Relaxed point defects in InSiS3 (P-31m)

Each is one defect in a periodic cell, named by the atoms that it adds and removes. Nearby atoms may have rearranged, and its site needn't be the most stable one. Unless it was free, the lattice is the bulk crystal's, which may come from another functional.

One Si vacancy (In12S36Si11), relaxed in r2SCAN+rVV10:
59
Lattice="-9.3133 -5.377 0 9.3133 -5.377 0 -18.6265 0 13.0912" pbc="T T T"
In -2.98 -8.998 0.083
In -3.137 -1.87 0.144
In -0.129 -3.5 0.185
Si -3.197 -5.388 1.116
Si 3.126 -5.286 1.116
S -8.653 -4.915 1.253
S -0.746 -8.81 1.617
S -4.191 -7.21 1.639
S 2.066 -7.05 1.648
S 2.099 -3.472 1.629
S -1.153 -5.46 1.723
S 5.168 -5.332 1.719
S -4.436 -3.736 1.703
S -1.286 -1.974 1.689
S -8.295 -7.199 4.846
S -2.089 -7.2 4.85
S -11.39 -5.406 4.846
S -8.285 -3.626 4.847
S -5.19 -8.998 4.859
S -5.185 -5.416 4.857
S 1.03 -5.406 4.852
S -2.09 -3.624 4.852
S -5.189 -1.819 4.856
Si -15.534 -5.409 5.412
Si -9.327 -5.412 5.397
Si -3.118 -5.411 5.409
In -9.331 -8.992 6.53
In -12.425 -7.205 6.527
In -6.226 -7.203 6.535
In -12.425 -3.621 6.532
In -6.219 -3.618 6.537
In -9.325 -1.825 6.527
Si -15.532 -5.407 7.666
Si -9.325 -5.407 7.654
Si -3.117 -5.413 7.662
S -13.461 -9.001 8.215
S -16.565 -7.194 8.217
S -10.355 -7.193 8.218
S -19.677 -5.411 8.21
S -13.464 -5.415 8.214
S -7.263 -5.408 8.214
S -16.567 -3.619 8.219
S -10.354 -3.618 8.209
S -13.462 -1.823 8.214
S -17.607 -8.893 11.349
S -14.338 -3.682 11.299
S -20.739 -7.158 11.402
S -14.422 -7.131 11.426
S -23.828 -5.372 11.386
S -17.562 -5.232 11.401
S -20.723 -3.594 11.395
S -17.569 -1.681 11.624
S -11.18 -5.357 11.655
Si -21.752 -5.356 11.947
Si -15.495 -5.353 11.951
Si -9.156 -5.248 12.25
In -15.342 -1.975 12.861
In -15.593 -8.858 12.995
In -18.625 -6.997 12.978
